Relaxed structures: I4/mmm Sr2TiO4(001) on Ibam SiS2(010)

2 cells of Sr2TiO4(001) on 1 of SiS2(010), with [110] along [001]; the film is strained by +1.7% and +0.7% in the plane and −0.5% along its normal. The learned potential PET-MAD placed the film on the substrate, for up to three pairs of terminations. DFT then relaxed up to 6 Å on each side of the interface, with the rest of the substrate held and the rest of the film rigid, and the same atoms of each slab alone.

The interface (24 O, 16 S, 8 Si, 12 Sr and 6 Ti atoms), relaxed in r2SCAN+rVV10:
66
Lattice="5.5245 0 0 0 5.5796 0 0 0 50.4" pbc="T T F"
S 2.76 1.646 7.173
S 5.522 3.941 7.176
Si 1.379 2.792 8.326
Si 4.141 2.793 8.326
S 5.522 1.631 9.463
S 2.759 3.947 9.468
S 2.762 1.167 12.036
S 0 4.412 12.036
Si 1.381 0 13.165
Si 4.143 0 13.165
S 0 1.167 14.293
S 2.762 4.412 14.293
S 2.762 1.623 16.783
S 0 3.957 16.783
Si 1.381 2.79 17.912
Si 4.143 2.79 17.912
S 0 1.623 19.04
S 2.762 3.957 19.04
S 2.748 1.155 21.54
S 5.51 4.41 21.537
Si 1.367 5.571 22.67
Si 4.129 5.571 22.669
S 5.51 1.193 23.766
S 2.748 4.366 23.762
O 2.725 1.413 26.81
O 5.484 4.12 26.81
Sr 5.489 1.4 27.002
Sr 2.729 4.158 27.001
Ti 2.728 1.384 28.741
Ti 5.49 4.172 28.741
O 1.343 5.56 28.733
O 4.107 5.562 28.735
O 1.344 2.771 28.774
O 4.105 2.771 28.776
Sr 5.489 1.372 30.579
Sr 2.726 4.18 30.578
O 2.723 1.35 30.738
O 5.487 4.188 30.737
O 5.487 1.376 33.024
O 2.725 4.165 33.024
Sr 2.725 1.379 33.191
Sr 5.488 4.169 33.191
Ti 5.488 1.378 35.003
O 1.344 2.772 35.004
O 4.106 2.772 35.003
Ti 2.725 4.168 35.003
O 1.344 5.562 35.003
O 4.106 5.562 35.004
Sr 2.726 1.379 36.816
Sr 5.488 4.168 36.816
O 5.487 1.378 36.983
O 2.725 4.168 36.983
O 2.717 1.372 39.277
O 5.479 4.162 39.277
Sr 5.493 1.383 39.44
Sr 2.73 4.173 39.44
Ti 2.736 1.383 41.279
O 1.341 2.774 41.265
O 4.102 2.769 41.265
Ti 5.498 4.173 41.279
O 1.34 5.559 41.265
O 4.104 5.564 41.265
Sr 5.499 1.384 43.025
Sr 2.737 4.174 43.025
O 2.714 1.371 43.203
O 5.476 4.161 43.203

The strained slab of I4/mmm Sr2TiO4(001) alone (24 O, 12 Sr and 6 Ti atoms), relaxed in r2SCAN+rVV10:
42
Lattice="5.5245 0 0 0 5.5796 0 0 0 30.24" pbc="T T F"
O 2.723 1.371 6.927
O 5.486 4.16 6.927
Sr 5.486 1.379 7.108
Sr 2.724 4.169 7.108
Ti 2.724 1.377 8.855
O 1.343 2.769 8.865
O 4.104 2.769 8.865
Ti 5.486 4.167 8.855
O 1.342 5.559 8.865
O 4.105 5.559 8.865
Sr 5.486 1.377 10.695
Sr 2.724 4.167 10.695
O 2.723 1.372 10.852
O 5.486 4.162 10.852
O 5.486 1.373 13.141
O 2.724 4.163 13.141
Sr 2.724 1.377 13.308
Sr 5.487 4.167 13.308
Ti 5.487 1.375 15.12
O 1.343 2.77 15.121
O 4.105 2.769 15.12
Ti 2.724 4.165 15.12
O 1.342 5.559 15.12
O 4.105 5.559 15.121
Sr 2.724 1.376 16.933
Sr 5.487 4.166 16.933
O 5.486 1.375 17.1
O 2.724 4.165 17.1
O 2.716 1.37 19.394
O 5.478 4.16 19.394
Sr 5.491 1.381 19.556
Sr 2.729 4.17 19.556
Ti 2.735 1.381 21.396
O 1.34 2.771 21.382
O 4.101 2.766 21.382
Ti 5.497 4.171 21.396
O 1.339 5.556 21.382
O 4.103 5.561 21.382
Sr 5.498 1.382 23.142
Sr 2.736 4.171 23.142
O 2.712 1.369 23.32
O 5.475 4.158 23.32
